Relaxed structures: CsTiO6I

In CsTiO6I, every I atom was replaced by Cl or Br. Each began in the structure of CsTiO6I, and the atoms and the lattice relaxed within its symmetry.

CsTiO6I (P312), relaxed in LDA (CP2K):
{"group": "P312", "cell": {"a": 5.215, "c": 6.547}, "sites": [["Cs", "1a", 0, 0, 0], ["I", "1f", "2/3", "1/3", 0.5], ["O", "6l", 0.3906, 0, 0.6689], ["Ti", "1d", "1/3", "2/3", 0.5]]}

CsTiO6Cl (P312), relaxed in PBEsol (our DFT code):
{"group": "P312", "cell": {"a": 4.898, "c": 6.597}, "sites": [["Cl", "1f", "2/3", "1/3", 0.5], ["Cs", "1a", 0, 0, 0], ["O", "6l", 0.4027, 0.0424, 0.6478], ["Ti", "1d", "1/3", "2/3", 0.5]]}

CsTiO6Cl (P312), relaxed in r2SCAN+D3(BJ) (our DFT code):
{"group": "P312", "cell": {"a": 4.886, "c": 6.641}, "sites": [["Cl", "1f", "2/3", "1/3", 0.5], ["Cs", "1a", 0, 0, 0], ["O", "6l", 0.4021, 0.0433, 0.6464], ["Ti", "1d", "1/3", "2/3", 0.5]]}

CsTiO6Cl (P312), relaxed in LDA (CP2K):
{"group": "P312", "cell": {"a": 4.859, "c": 6.479}, "sites": [["Cl", "1f", "2/3", "1/3", 0.5], ["Cs", "1a", 0, 0, 0], ["O", "6l", 0.4017, 0.0408, 0.6502], ["Ti", "1d", "1/3", "2/3", 0.5]]}

CsTiO6Br (P312), relaxed in PBEsol (our DFT code):
{"group": "P312", "cell": {"a": 5.041, "c": 6.668}, "sites": [["Br", "1f", "2/3", "1/3", 0.5], ["Cs", "1a", 0, 0, 0], ["O", "6l", 0.3976, 0.0236, 0.6564], ["Ti", "1d", "1/3", "2/3", 0.5]]}

CsTiO6Br (P312), relaxed in r2SCAN+D3(BJ) (our DFT code):
{"group": "P312", "cell": {"a": 5.024, "c": 6.708}, "sites": [["Br", "1f", "2/3", "1/3", 0.5], ["Cs", "1a", 0, 0, 0], ["O", "6l", 0.397, 0.0256, 0.6544], ["Ti", "1d", "1/3", "2/3", 0.5]]}

CsTiO6Br (P312), relaxed in LDA (CP2K):
{"group": "P312", "cell": {"a": 5.022, "c": 6.54}, "sites": [["Br", "1f", "2/3", "1/3", 0.5], ["Cs", "1a", 0, 0, 0], ["O", "6l", 0.3957, 0.0187, 0.6608], ["Ti", "1d", "1/3", "2/3", 0.5]]}

CsTiO6Br (P312), held on the lattice of CsTiO6I, relaxed in r2SCAN (our DFT code):
{"group": "P312", "cell": {"a": 5.185, "c": 6.775}, "sites": [["Br", "1f", "2/3", "1/3", 0.5], ["Cs", "1a", 0, 0, 0], ["O", "6l", 0.4045, 0.0259, 0.6526], ["Ti", "1d", "1/3", "2/3", 0.5]]}

CsTiO6Br (P312), held on the lattice of CsTiO6I, relaxed in PBEsol (our DFT code):
{"group": "P312", "cell": {"a": 5.192, "c": 6.688}, "sites": [["Br", "1f", "2/3", "1/3", 0.5], ["Cs", "1a", 0, 0, 0], ["O", "6l", 0.4047, 0.0239, 0.6555], ["Ti", "1d", "1/3", "2/3", 0.5]]}

CsTiO6Br (P312), held on the lattice of CsTiO6I, relaxed in r2SCAN+D3(BJ) (our DFT code):
{"group": "P312", "cell": {"a": 5.173, "c": 6.712}, "sites": [["Br", "1f", "2/3", "1/3", 0.5], ["Cs", "1a", 0, 0, 0], ["O", "6l", 0.4042, 0.026, 0.6539], ["Ti", "1d", "1/3", "2/3", 0.5]]}

CsTiO6Br (P312), held on the lattice of CsTiO6I, relaxed in LDA (CP2K):
{"group": "P312", "cell": {"a": 5.215, "c": 6.547}, "sites": [["Br", "1f", "2/3", "1/3", 0.5], ["Cs", "1a", 0, 0, 0], ["O", "6l", 0.4047, 0.0184, 0.6601], ["Ti", "1d", "1/3", "2/3", 0.5]]}
